Relaxed structures from a DFT study of phenol adsorbed on bare C54-TiSi2(001)

They can include metastable forms and reference structures, such as a clean host or a free molecule. Learned potentials proposed many of the starting structures, and made any amorphous part.

A slab (6 C, 6 H, 1 O, 64 Si and 32 Ti atoms), relaxed in r2SCAN+rVV10 with the first 48 atoms held:
109
Lattice="12.5473 0 0 -1.763 12.492 0 0 0 27" pbc="T T F"
Si 4.962 0.254 5
Ti 2.242 0.781 5
Si 12.07 1.307 5
Si 9.447 1.816 5
Ti 6.727 2.342 5
Si 4.008 2.869 5
Si 1.384 3.377 5
Ti 11.212 3.904 5
Si 8.493 4.43 5
Si 5.869 4.939 5
Ti 3.15 5.465 5
Si 0.43 5.992 5
Si 10.354 6.5 5
Ti 7.635 7.027 5
Si 4.915 7.553 5
Si 2.292 8.062 5
Ti -0.428 8.588 5
Si 9.4 9.115 5
Si 6.776 9.623 5
Ti 4.057 10.15 5
Si 1.337 10.676 5
Si -1.286 11.184 5
Ti 8.542 11.711 5
Si 5.822 12.238 5
Ti 0 0 7.127
Si 9.828 0.527 7.127
Si 7.204 1.035 7.127
Ti 4.485 1.562 7.127
Si 1.765 2.088 7.127
Si 11.689 2.596 7.127
Ti 8.97 3.123 7.127
Si 6.25 3.65 7.127
Si 3.627 4.158 7.127
Ti 0.907 4.684 7.127
Si 10.735 5.211 7.127
Si 8.112 5.719 7.127
Ti 5.392 6.246 7.127
Si 2.673 6.773 7.127
Si 0.049 7.281 7.127
Ti 9.877 7.808 7.127
Si 7.157 8.334 7.127
Si 4.534 8.842 7.127
Ti 1.815 9.369 7.127
Si -0.905 9.896 7.127
Si 9.019 10.404 7.127
Ti 6.299 10.931 7.127
Si 3.58 11.457 7.127
Si 0.956 11.965 7.127
Ti 6.27 0.005 9.236
Si 8.048 2.076 9.243
Ti 2.696 3.122 9.239
Si 9.9 4.169 9.248
Ti -0.872 6.236 9.233
Si 3.539 0.573 9.291
Si 0.924 1.066 9.26
Ti 10.763 1.563 9.321
Si 5.422 2.556 9.286
Si -0.028 3.687 9.289
Ti 7.182 4.681 9.315
Si 4.484 5.165 9.255
Si 1.852 5.668 9.293
Si 8.943 6.803 9.269
Si 6.288 7.297 9.282
Ti 3.591 7.794 9.347
Si 0.902 8.317 9.264
Si 10.823 8.793 9.312
Si 5.347 9.937 9.296
Si 2.716 10.442 9.259
Ti 0.026 10.939 9.322
Si 9.882 11.433 9.275
Si 7.232 11.94 9.268
Ti 8.076 9.387 9.4
Si 11.248 0.058 11.385
Ti 8.59 0.793 11.35
Si 5.861 1.207 11.426
Si 3.102 1.922 11.447
Ti 0.393 2.38 11.398
Si 10.237 3.028 11.367
Si 7.7 3.219 11.357
Ti 5.005 3.84 11.398
Si -0.435 5.013 11.421
Ti 9.363 5.465 11.356
Si 6.707 6.184 11.414
Si 4.155 6.252 11.384
Ti 1.426 6.997 11.381
Si 11.196 7.373 11.424
Ti 5.691 8.577 11.422
Si 3.047 9.333 11.375
Si 0.548 9.459 11.386
Si 5.043 11.292 11.409
Ti 2.215 11.765 11.398
Si -0.501 12.421 11.378
Si 2.279 4.322 11.453
Si 8.549 7.986 11.5
Ti 10.469 10.147 11.458
Si 7.545 10.764 11.593
C 8.645 8.832 13.351
C 7.636 9.964 13.402
O 9.967 9.466 13.476
C 6.265 9.443 13.646
H 10.612 8.764 13.664
H 5.476 10.169 13.797
C 6.049 8.129 14.028
H 7.938 10.724 14.138
C 8.422 7.705 14.257
H 5.038 7.811 14.263
C 7.142 7.293 14.448
H 9.269 7.127 14.617
H 6.928 6.359 14.953

A slab (6 C, 6 H, 1 O, 64 Si and 32 Ti atoms), relaxed in r2SCAN+rVV10 with the first 48 atoms held:
109
Lattice="12.5473 0 0 -1.763 12.492 0 0 0 27" pbc="T T F"
Si 4.962 0.254 5
Ti 2.242 0.781 5
Si 12.07 1.307 5
Si 9.447 1.816 5
Ti 6.727 2.342 5
Si 4.008 2.869 5
Si 1.384 3.377 5
Ti 11.212 3.904 5
Si 8.493 4.43 5
Si 5.869 4.939 5
Ti 3.15 5.465 5
Si 0.43 5.992 5
Si 10.354 6.5 5
Ti 7.635 7.027 5
Si 4.915 7.553 5
Si 2.292 8.062 5
Ti -0.428 8.588 5
Si 9.4 9.115 5
Si 6.776 9.623 5
Ti 4.057 10.15 5
Si 1.337 10.676 5
Si -1.286 11.184 5
Ti 8.542 11.711 5
Si 5.822 12.238 5
Ti 0 0 7.127
Si 9.828 0.527 7.127
Si 7.204 1.035 7.127
Ti 4.485 1.562 7.127
Si 1.765 2.088 7.127
Si 11.689 2.596 7.127
Ti 8.97 3.123 7.127
Si 6.25 3.65 7.127
Si 3.627 4.158 7.127
Ti 0.907 4.684 7.127
Si 10.735 5.211 7.127
Si 8.112 5.719 7.127
Ti 5.392 6.246 7.127
Si 2.673 6.773 7.127
Si 0.049 7.281 7.127
Ti 9.877 7.808 7.127
Si 7.157 8.334 7.127
Si 4.534 8.842 7.127
Ti 1.815 9.369 7.127
Si -0.905 9.896 7.127
Si 9.019 10.404 7.127
Ti 6.299 10.931 7.127
Si 3.58 11.457 7.127
Si 0.956 11.965 7.127
Si 0.895 1.09 9.23
Ti 2.701 3.123 9.248
Ti 11.659 6.246 9.248
Si 0.93 8.275 9.229
Ti 8.088 9.371 9.249
Si 3.547 0.565 9.327
Ti 10.753 1.565 9.341
Si 8.058 2.056 9.262
Si 5.432 2.54 9.299
Si -0.04 3.706 9.282
Si 9.873 4.198 9.264
Si 4.485 5.175 9.263
Si 1.853 5.663 9.278
Si 8.928 6.827 9.291
Si 6.302 7.317 9.263
Ti 3.607 7.808 9.344
Si 10.814 8.797 9.314
Si 5.351 9.95 9.29
Si 2.723 10.443 9.283
Ti 0.025 10.931 9.343
Si 9.879 11.425 9.277
Si 7.244 11.91 9.293
Ti 4.51 12.49 9.252
Ti 7.179 4.685 9.351
Si 0.514 9.352 11.306
Si -0.521 12.482 11.304
Si 11.284 0.066 11.402
Ti 8.62 0.744 11.389
Ti 0.351 2.389 11.378
Si 10.222 3.083 11.397
Si 7.708 3.16 11.399
Ti 5.014 3.856 11.39
Si 2.246 4.334 11.447
Ti 9.343 5.522 11.389
Si 6.649 6.21 11.4
Si 4.14 6.296 11.394
Ti 1.452 6.967 11.376
Ti 5.755 8.637 11.392
Si 3.047 9.287 11.4
Ti 10.424 10.117 11.437
Si 5.869 1.166 11.489
Si 3.071 1.98 11.487
Si -0.451 5.045 11.454
Si 11.281 7.402 11.497
Si 8.504 8.198 11.475
Si 7.675 10.556 11.473
Si 4.962 11.296 11.458
Ti 2.19 11.743 11.488
O 1.727 11.831 13.741
H 3.797 0.24 13.934
H 0.525 9.547 13.949
C -0.12 10.392 14.155
C 0.415 11.676 14.184
H 10.649 9.217 14.412
C 11.07 10.217 14.43
C 1.416 0.27 14.589
H 1.855 1.262 14.62
C 10.277 11.311 14.776
C 0.07 0.079 14.891
H 9.222 11.171 14.974
H 12.013 0.929 15.187

A slab (6 C, 6 H, 1 O, 64 Si and 32 Ti atoms), relaxed in r2SCAN+rVV10 with the first 48 atoms held:
109
Lattice="12.5473 0 0 -1.763 12.492 0 0 0 27" pbc="T T F"
Si 4.962 0.254 5
Ti 2.242 0.781 5
Si 12.07 1.307 5
Si 9.447 1.816 5
Ti 6.727 2.342 5
Si 4.008 2.869 5
Si 1.384 3.377 5
Ti 11.212 3.904 5
Si 8.493 4.43 5
Si 5.869 4.939 5
Ti 3.15 5.465 5
Si 0.43 5.992 5
Si 10.354 6.5 5
Ti 7.635 7.027 5
Si 4.915 7.553 5
Si 2.292 8.062 5
Ti -0.428 8.588 5
Si 9.4 9.115 5
Si 6.776 9.623 5
Ti 4.057 10.15 5
Si 1.337 10.676 5
Si -1.286 11.184 5
Ti 8.542 11.711 5
Si 5.822 12.238 5
Ti 0 0 7.127
Si 9.828 0.527 7.127
Si 7.204 1.035 7.127
Ti 4.485 1.562 7.127
Si 1.765 2.088 7.127
Si 11.689 2.596 7.127
Ti 8.97 3.123 7.127
Si 6.25 3.65 7.127
Si 3.627 4.158 7.127
Ti 0.907 4.684 7.127
Si 10.735 5.211 7.127
Si 8.112 5.719 7.127
Ti 5.392 6.246 7.127
Si 2.673 6.773 7.127
Si 0.049 7.281 7.127
Ti 9.877 7.808 7.127
Si 7.157 8.334 7.127
Si 4.534 8.842 7.127
Ti 1.815 9.369 7.127
Si -0.905 9.896 7.127
Si 9.019 10.404 7.127
Ti 6.299 10.931 7.127
Si 3.58 11.457 7.127
Si 0.956 11.965 7.127
Ti 6.274 0.003 9.249
Si 9.865 4.213 9.231
Ti -0.877 6.247 9.247
Ti 8.081 9.37 9.248
Si 9.899 11.4 9.23
Si 3.537 0.581 9.29
Si 0.908 1.073 9.283
Ti 10.758 1.562 9.344
Si 8.065 2.056 9.276
Si 5.43 2.541 9.293
Ti 2.695 3.121 9.252
Si -0.03 3.688 9.327
Ti 7.175 4.688 9.342
Si 4.48 5.179 9.262
Si 1.854 5.663 9.298
Si 8.93 6.829 9.282
Si 6.295 7.322 9.264
Si 0.907 8.299 9.263
Si 10.822 8.786 9.278
Si 5.351 9.95 9.291
Si 2.724 10.441 9.263
Ti 0.029 10.931 9.344
Si 7.236 11.921 9.313
Ti 3.601 7.809 9.351
Si 10.215 3.114 11.306
Si 9.486 12.476 11.308
Ti 8.61 0.749 11.435
Si 7.709 3.189 11.402
Ti 5.043 3.867 11.388
Ti 9.321 5.512 11.378
Si 6.645 6.207 11.398
Si 4.131 6.284 11.399
Ti 1.436 6.979 11.389
Si 11.216 7.457 11.448
Ti 5.765 8.645 11.389
Si 3.071 9.333 11.399
Si 0.562 9.419 11.394
Ti 10.422 10.091 11.375
Ti 2.177 11.76 11.392
Si -0.53 12.41 11.4
Si 5.86 1.188 11.474
Si 3.149 1.927 11.458
Ti 0.377 2.374 11.487
Si 2.292 4.29 11.489
Si -0.506 5.103 11.486
Si 8.518 8.17 11.455
Si 7.701 10.528 11.496
Si 4.927 11.321 11.475
O -0.073 2.456 13.741
H 0.252 3.348 13.943
H 11.238 0.191 13.955
C 10.608 1.045 14.166
C 11.161 2.321 14.19
H 7.051 12.389 14.438
C 9.25 0.891 14.452
C 10.418 3.42 14.595
H 10.872 4.405 14.62
C 8.477 1.996 14.803
C 9.072 3.249 14.909
H 7.422 1.873 15.011
H 8.483 4.108 15.206

A slab (6 C, 6 H, 1 O, 64 Si and 32 Ti atoms), relaxed in r2SCAN+rVV10 with the first 48 atoms held:
109
Lattice="12.5473 0 0 -1.763 12.492 0 0 0 27" pbc="T T F"
Si 4.962 0.254 5
Ti 2.242 0.781 5
Si 12.07 1.307 5
Si 9.447 1.816 5
Ti 6.727 2.342 5
Si 4.008 2.869 5
Si 1.384 3.377 5
Ti 11.212 3.904 5
Si 8.493 4.43 5
Si 5.869 4.939 5
Ti 3.15 5.465 5
Si 0.43 5.992 5
Si 10.354 6.5 5
Ti 7.635 7.027 5
Si 4.915 7.553 5
Si 2.292 8.062 5
Ti -0.428 8.588 5
Si 9.4 9.115 5
Si 6.776 9.623 5
Ti 4.057 10.15 5
Si 1.337 10.676 5
Si -1.286 11.184 5
Ti 8.542 11.711 5
Si 5.822 12.238 5
Ti 0 0 7.127
Si 9.828 0.527 7.127
Si 7.204 1.035 7.127
Ti 4.485 1.562 7.127
Si 1.765 2.088 7.127
Si 11.689 2.596 7.127
Ti 8.97 3.123 7.127
Si 6.25 3.65 7.127
Si 3.627 4.158 7.127
Ti 0.907 4.684 7.127
Si 10.735 5.211 7.127
Si 8.112 5.719 7.127
Ti 5.392 6.246 7.127
Si 2.673 6.773 7.127
Si 0.049 7.281 7.127
Ti 9.877 7.808 7.127
Si 7.157 8.334 7.127
Si 4.534 8.842 7.127
Ti 1.815 9.369 7.127
Si -0.905 9.896 7.127
Si 9.019 10.404 7.127
Ti 6.299 10.931 7.127
Si 3.58 11.457 7.127
Si 0.956 11.965 7.127
Ti 6.274 0.002 9.248
Ti 2.698 3.119 9.249
Si 9.85 4.225 9.222
Ti -0.871 6.247 9.246
Ti 8.082 9.371 9.246
Si 9.892 11.404 9.232
Si 3.538 0.581 9.295
Si 0.904 1.068 9.28
Ti 10.759 1.559 9.343
Si 8.059 2.054 9.295
Si 5.438 2.541 9.292
Si -0.026 3.692 9.323
Ti 7.178 4.683 9.343
Si 4.484 5.173 9.264
Si 1.858 5.665 9.29
Si 8.93 6.833 9.281
Si 6.3 7.316 9.263
Si 0.913 8.293 9.262
Si 10.824 8.788 9.279
Si 5.353 9.949 9.296
Si 2.728 10.435 9.261
Ti 0.032 10.926 9.338
Si 7.235 11.928 9.321
Ti 3.607 7.806 9.35
Si 11.286 -0.001 11.312
Si 10.316 3.169 11.288
Si 7.75 3.229 11.416
Ti 5.029 3.856 11.395
Ti 9.338 5.532 11.378
Si 6.653 6.192 11.39
Si 4.144 6.286 11.399
Ti 1.445 6.971 11.387
Si 11.232 7.457 11.444
Ti 5.774 8.637 11.393
Si 3.077 9.328 11.395
Si 0.562 9.409 11.396
Ti 10.432 10.098 11.376
Ti 2.169 11.745 11.39
Si -0.509 12.415 11.395
Ti 8.596 0.74 11.486
Si 5.823 1.189 11.461
Si 3.112 1.93 11.473
Ti 0.355 2.365 11.459
Si 2.274 4.296 11.467
Si -0.492 5.108 11.507
Si 8.524 8.179 11.456
Si 7.699 10.537 11.479
Si 4.93 11.312 11.471
O 9.168 1.157 13.705
H 8.859 2.081 13.694
H 10.855 3.241 13.918
C 10.497 1.116 14.114
C 11.296 2.265 14.081
C 0.113 2.147 14.373
H 0.734 3.036 14.381
H 8.597 11.522 14.54
C 9.249 12.386 14.508
C 0.65 0.907 14.716
C 10.606 12.287 14.814
H 1.709 0.821 14.925
H -1.533 11.33 15.113

A slab (6 C, 6 H, 1 O, 64 Si and 32 Ti atoms), relaxed in rev-vdW-DF2 with the first 48 atoms held:
109
Lattice="12.6175 0 0 -1.7729 12.5619 0 0 0 27.1512" pbc="T T F"
Si 4.99 0.255 5.028
Ti 2.255 0.785 5.028
Si 12.138 1.314 5.028
Si 9.5 1.826 5.028
Ti 6.765 2.355 5.028
Si 4.03 2.885 5.028
Si 1.392 3.396 5.028
Ti 11.275 3.926 5.028
Si 8.541 4.455 5.028
Si 5.902 4.967 5.028
Ti 3.168 5.496 5.028
Si 0.432 6.026 5.028
Si 10.412 6.536 5.028
Ti 7.678 7.066 5.028
Si 4.942 7.595 5.028
Si 2.305 8.107 5.028
Ti -0.43 8.636 5.028
Si 9.453 9.166 5.028
Si 6.814 9.677 5.028
Ti 4.08 10.207 5.028
Si 1.344 10.736 5.028
Si -1.293 11.247 5.028
Ti 8.59 11.777 5.028
Si 5.855 12.306 5.028
Ti 0 0 7.167
Si 9.883 0.53 7.167
Si 7.244 1.041 7.167
Ti 4.51 1.571 7.167
Si 1.775 2.1 7.167
Si 11.755 2.611 7.167
Ti 9.02 3.141 7.167
Si 6.285 3.67 7.167
Si 3.647 4.181 7.167
Ti 0.912 4.71 7.167
Si 10.795 5.24 7.167
Si 8.157 5.751 7.167
Ti 5.422 6.281 7.167
Si 2.688 6.811 7.167
Si 0.049 7.322 7.167
Ti 9.932 7.852 7.167
Si 7.197 8.381 7.167
Si 4.559 8.892 7.167
Ti 1.825 9.421 7.167
Si -0.91 9.951 7.167
Si 9.069 10.462 7.167
Ti 6.334 10.992 7.167
Si 3.6 11.521 7.167
Si 0.961 12.032 7.167
Ti 6.307 0.003 9.292
Si 3.566 0.573 9.338
Si 0.922 1.065 9.314
Si 8.098 2.094 9.296
Si 5.443 2.575 9.333
Ti 2.709 3.14 9.293
Si -0.022 3.705 9.337
Si 9.949 4.187 9.303
Si 4.515 5.202 9.309
Si 1.855 5.704 9.341
Ti -0.878 6.272 9.287
Si 9.002 6.839 9.317
Si 6.32 7.335 9.333
Si 0.909 8.369 9.316
Si 5.385 9.986 9.344
Si 2.729 10.494 9.312
Si 9.942 11.5 9.328
Si 7.265 12.009 9.313
Ti 10.823 1.573 9.368
Ti 7.223 4.707 9.362
Ti 3.609 7.838 9.392
Si 10.877 8.846 9.365
Ti 8.121 9.441 9.447
Ti 0.028 11.001 9.366
Ti 8.625 0.794 11.402
Ti 0.401 2.387 11.449
Si 10.297 3.027 11.44
Si 7.738 3.251 11.43
Ti 9.42 5.495 11.411
Si 4.176 6.309 11.449
Ti 1.428 7.043 11.433
Si 3.075 9.371 11.444
Ti 2.233 11.826 11.448
Si -0.503 12.47 11.445
Si 11.297 0.073 11.451
Si 5.874 1.232 11.482
Si 3.136 1.919 11.507
Ti 5.029 3.872 11.45
Si 2.279 4.362 11.514
Si -0.427 5.033 11.486
Si 6.757 6.205 11.48
Si 11.25 7.421 11.491
Ti 5.733 8.619 11.478
Si 0.547 9.529 11.452
Ti 10.52 10.207 11.51
Si 5.085 11.33 11.468
Si 8.581 8.042 11.559
Si 7.6 10.815 11.655
C 8.693 8.881 13.425
O 10.021 9.514 13.544
C 7.678 10.01 13.474
H 10.676 8.799 13.71
C 6.302 9.485 13.704
H 5.508 10.216 13.869
C 6.085 8.16 14.076
H 7.974 10.781 14.214
C 8.469 7.741 14.318
H 5.067 7.838 14.311
C 7.181 7.322 14.499
H 9.32 7.161 14.686
H 6.966 6.379 15.003

A slab (6 C, 6 H, 1 O, 64 Si and 32 Ti atoms), relaxed in vdW-DF2 with the first 48 atoms held:
109
Lattice="12.8861 0 0 -1.8106 12.8293 0 0 0 27.729" pbc="T T F"
Si 5.096 0.261 5.135
Ti 2.303 0.802 5.135
Si 12.396 1.342 5.135
Si 9.702 1.865 5.135
Ti 6.909 2.405 5.135
Si 4.116 2.946 5.135
Si 1.421 3.468 5.135
Ti 11.515 4.009 5.135
Si 8.722 4.55 5.135
Si 6.028 5.072 5.135
Ti 3.235 5.613 5.135
Si 0.442 6.154 5.135
Si 10.634 6.676 5.135
Ti 7.841 7.217 5.135
Si 5.048 7.757 5.135
Si 2.354 8.28 5.135
Ti -0.44 8.82 5.135
Si 9.654 9.361 5.135
Si 6.959 9.883 5.135
Ti 4.166 10.424 5.135
Si 1.373 10.964 5.135
Si -1.321 11.486 5.135
Ti 8.773 12.027 5.135
Si 5.979 12.568 5.135
Ti 0 0 7.319
Si 10.093 0.541 7.319
Si 7.399 1.063 7.319
Ti 4.606 1.604 7.319
Si 1.813 2.144 7.319
Si 12.005 2.666 7.319
Ti 9.212 3.207 7.319
Si 6.419 3.749 7.319
Si 3.725 4.27 7.319
Ti 0.931 4.811 7.319
Si 11.025 5.352 7.319
Si 8.331 5.873 7.319
Ti 5.538 6.415 7.319
Si 2.745 6.956 7.319
Si 0.05 7.478 7.319
Ti 10.144 8.019 7.319
Si 7.35 8.559 7.319
Si 4.656 9.081 7.319
Ti 1.864 9.622 7.319
Si -0.929 10.163 7.319
Si 9.262 10.685 7.319
Ti 6.469 11.226 7.319
Si 3.677 11.766 7.319
Si 0.982 12.288 7.319
Si 8.36 2.068 9.433
Si 7.44 12.227 9.447
Si 3.691 0.53 9.483
Si 0.967 1.059 9.514
Si 5.447 2.701 9.467
Ti 2.765 3.213 9.548
Si 4.588 5.378 9.475
Si 1.893 5.813 9.494
Ti 11.981 6.386 9.536
Si 9.221 6.986 9.486
Si 6.474 7.431 9.523
Si 0.934 8.55 9.49
Si 11.061 9.067 9.524
Si 5.465 10.19 9.477
Si 2.815 10.709 9.531
Ti 0.034 11.222 9.516
Si 10.165 11.79 9.509
Ti 6.464 0.011 9.585
Ti 11.019 1.628 9.581
Si -0.08 3.781 9.555
Si 10.187 4.221 9.556
Ti 7.408 4.779 9.55
Ti 3.684 8.041 9.556
Ti 8.305 9.625 9.656
Si 6.993 2.508 11.45
Ti 8.844 0.689 11.589
Ti 0.51 2.395 11.631
Ti 4.99 4.034 11.596
Ti 9.752 5.726 11.599
Ti 1.51 7.216 11.581
Ti 5.839 8.762 11.63
Ti 10.755 10.46 11.626
Si 5.534 11.331 11.628
Ti 2.153 12.078 11.615
Si 11.659 0.107 11.69
Si 6.884 6.227 11.681
Si 4.324 6.532 11.658
Si 0.442 9.612 11.653
Si 2.962 9.603 11.744
Si -0.53 12.708 11.688
Si 9.568 3.153 11.764
Si 2.241 4.709 11.783
Si -0.329 4.868 11.849
Si 8.494 8.091 11.832
Si 7.993 11.07 11.979
Si 11.854 7.096 12.122
Si 3.017 2.527 12.206
Si 6.208 0.422 12.453
O 10.286 9.492 13.592
H 10.897 8.723 13.685
C 8.879 8.958 13.668
C 7.981 10.195 13.791
C 6.591 9.79 14.191
H 5.837 10.564 14.256
H 8.396 10.924 14.508
C 8.674 7.912 14.689
C 6.321 8.549 14.718
H 9.506 7.287 14.995
H 5.312 8.313 15.038
C 7.397 7.644 15.081
H 7.173 6.785 15.7

A slab (6 C, 6 H, 1 O, 64 Si and 32 Ti atoms), relaxed in optB88-vdW with the first 48 atoms held:
109
Lattice="12.6778 0 0 -1.7814 12.6219 0 0 0 27.2808" pbc="T T F"
Si 5.014 0.257 5.052
Ti 2.265 0.789 5.052
Si 12.195 1.321 5.052
Si 9.545 1.835 5.052
Ti 6.797 2.366 5.052
Si 4.05 2.899 5.052
Si 1.398 3.412 5.052
Ti 11.329 3.945 5.052
Si 8.581 4.476 5.052
Si 5.93 4.99 5.052
Ti 3.183 5.522 5.052
Si 0.434 6.054 5.052
Si 10.462 6.568 5.052
Ti 7.714 7.1 5.052
Si 4.966 7.632 5.052
Si 2.316 8.146 5.052
Ti -0.433 8.677 5.052
Si 9.498 9.21 5.052
Si 6.847 9.723 5.052
Ti 4.099 10.256 5.052
Si 1.351 10.787 5.052
Si -1.299 11.3 5.052
Ti 8.631 11.833 5.052
Si 5.883 12.365 5.052
Ti 0 0 7.201
Si 9.93 0.532 7.201
Si 7.279 1.046 7.201
Ti 4.532 1.578 7.201
Si 1.783 2.11 7.201
Si 11.811 2.623 7.201
Ti 9.063 3.156 7.201
Si 6.315 3.688 7.201
Si 3.665 4.201 7.201
Ti 0.916 4.733 7.201
Si 10.847 5.265 7.201
Si 8.196 5.779 7.201
Ti 5.448 6.311 7.201
Si 2.701 6.843 7.201
Si 0.049 7.357 7.201
Ti 9.98 7.889 7.201
Si 7.231 8.421 7.201
Si 4.581 8.934 7.201
Ti 1.834 9.466 7.201
Si -0.914 9.999 7.201
Si 9.113 10.512 7.201
Ti 6.364 11.045 7.201
Si 3.617 11.576 7.201
Si 0.966 12.089 7.201
Ti 6.338 0.002 9.323
Si 8.139 2.105 9.334
Ti 2.722 3.156 9.327
Si 9.995 4.206 9.341
Ti -0.884 6.301 9.32
Si 9.045 6.875 9.348
Si 7.3 12.064 9.343
Si 3.582 0.584 9.383
Si 0.924 1.071 9.354
Ti 10.875 1.58 9.421
Si 5.469 2.574 9.381
Si -0.023 3.733 9.379
Ti 7.256 4.73 9.413
Si 4.539 5.226 9.351
Si 1.865 5.724 9.383
Si 6.34 7.378 9.371
Ti 3.625 7.875 9.441
Si 0.916 8.407 9.357
Si 10.931 8.879 9.409
Si 5.407 10.042 9.384
Si 2.741 10.544 9.356
Ti 0.03 11.053 9.415
Si 9.997 11.55 9.366
Ti 8.159 9.487 9.493
Ti 8.694 0.796 11.427
Ti 9.443 5.524 11.435
Si 11.368 0.038 11.499
Ti 0.388 2.404 11.479
Si 10.329 3.07 11.491
Si 7.776 3.235 11.481
Ti 5.062 3.881 11.483
Si -0.441 5.069 11.544
Si 4.202 6.318 11.505
Si 6.782 6.272 11.52
Ti 1.44 7.07 11.467
Ti 5.741 8.668 11.518
Si 3.073 9.431 11.501
Si 0.558 9.551 11.505
Ti 10.587 10.253 11.543
Si 5.124 11.409 11.516
Ti 2.239 11.891 11.484
Si -0.508 12.556 11.496
Si 5.935 1.184 11.56
Si 3.13 1.972 11.581
Si 2.299 4.358 11.579
Si 11.305 7.416 11.554
Si 8.627 8.082 11.607
Si 7.633 10.869 11.71
C 8.732 8.923 13.469
C 7.717 10.056 13.526
O 10.067 9.56 13.583
H 10.72 8.852 13.765
C 6.344 9.531 13.779
H 5.548 10.259 13.92
C 6.129 8.217 14.173
H 8.02 10.823 14.263
C 8.513 7.792 14.377
H 5.116 7.895 14.412
C 7.23 7.379 14.582
H 9.365 7.21 14.732
H 7.02 6.441 15.093

The free adsorbate (6 C, 6 H and 1 O atoms), relaxed in optB88-vdW:
13
pbc="F F F"
O 2.371 -0.803 -0.058
C 1.068 -0.368 -0.024
C 0.106 -1.265 0.442
C -1.228 -0.872 0.496
C -1.612 0.407 0.089
C -0.644 1.295 -0.375
C 0.695 0.914 -0.433
H 2.934 -0.089 -0.397
H 0.417 -2.258 0.757
H -1.975 -1.574 0.86
H -2.655 0.707 0.134
H -0.929 2.295 -0.695
H 1.451 1.611 -0.796

A slab (64 Si and 32 Ti atoms), relaxed in vdW-DF2 with the first 48 atoms held:
96
Lattice="12.8861 0 0 -1.8106 12.8293 0 0 0 27.729" pbc="T T F"
Si 5.096 0.261 5.135
Ti 2.303 0.802 5.135
Si 12.396 1.342 5.135
Si 9.702 1.865 5.135
Ti 6.909 2.405 5.135
Si 4.116 2.946 5.135
Si 1.421 3.468 5.135
Ti 11.515 4.009 5.135
Si 8.722 4.55 5.135
Si 6.028 5.072 5.135
Ti 3.235 5.613 5.135
Si 0.442 6.154 5.135
Si 10.634 6.676 5.135
Ti 7.841 7.217 5.135
Si 5.048 7.757 5.135
Si 2.354 8.28 5.135
Ti -0.44 8.82 5.135
Si 9.654 9.361 5.135
Si 6.959 9.883 5.135
Ti 4.166 10.424 5.135
Si 1.373 10.964 5.135
Si -1.321 11.486 5.135
Ti 8.773 12.027 5.135
Si 5.979 12.568 5.135
Ti 0 0 7.319
Si 10.093 0.541 7.319
Si 7.399 1.063 7.319
Ti 4.606 1.604 7.319
Si 1.813 2.144 7.319
Si 12.005 2.666 7.319
Ti 9.212 3.207 7.319
Si 6.419 3.749 7.319
Si 3.725 4.27 7.319
Ti 0.931 4.811 7.319
Si 11.025 5.352 7.319
Si 8.331 5.873 7.319
Ti 5.538 6.415 7.319
Si 2.745 6.956 7.319
Si 0.05 7.478 7.319
Ti 10.144 8.019 7.319
Si 7.35 8.559 7.319
Si 4.656 9.081 7.319
Ti 1.864 9.622 7.319
Si -0.929 10.163 7.319
Si 9.262 10.685 7.319
Ti 6.469 11.226 7.319
Si 3.677 11.766 7.319
Si 0.982 12.288 7.319
Si 3.694 0.52 9.444
Si 8.35 2.073 9.44
Si 9.231 6.934 9.439
Si 1.003 8.486 9.44
Si 0.973 1.007 9.512
Si 5.451 2.694 9.469
Ti 2.769 3.188 9.531
Ti 7.407 4.766 9.541
Si 4.582 5.434 9.484
Si 1.9 5.788 9.487
Si 6.513 7.418 9.512
Si 10.99 9.109 9.469
Ti 8.308 9.602 9.535
Ti 0.059 11.182 9.541
Si 10.119 11.849 9.485
Si 7.438 12.202 9.488
Ti 6.465 0.004 9.629
Ti 10.995 1.657 9.571
Si -0.103 3.779 9.574
Si 10.196 4.286 9.587
Ti -0.885 6.421 9.628
Ti 3.648 8.07 9.57
Si 5.436 10.191 9.576
Si 2.85 10.696 9.586
Si 6.959 2.52 11.43
Si -0.386 8.933 11.431
Ti 8.786 0.683 11.606
Ti 0.597 2.341 11.629
Ti 4.982 4.074 11.575
Ti 9.496 5.828 11.634
Ti 1.438 7.093 11.608
Ti 6.146 8.753 11.63
Ti 10.526 10.491 11.573
Ti 2.158 12.231 11.636
Si 11.675 0.221 11.653
Si 9.512 3.206 11.737
Si 6.755 6.159 11.691
Si 4.33 6.637 11.652
Si 2.17 9.611 11.737
Si -0.59 12.581 11.685
Si 2.295 4.623 11.769
Si 7.841 11.046 11.775
Si -0.206 4.79 11.881
Si 5.339 11.202 11.886
Si 3.098 2.465 12.217
Si 8.643 8.889 12.226
Si 6.225 0.41 12.514
Si 11.758 6.827 12.516
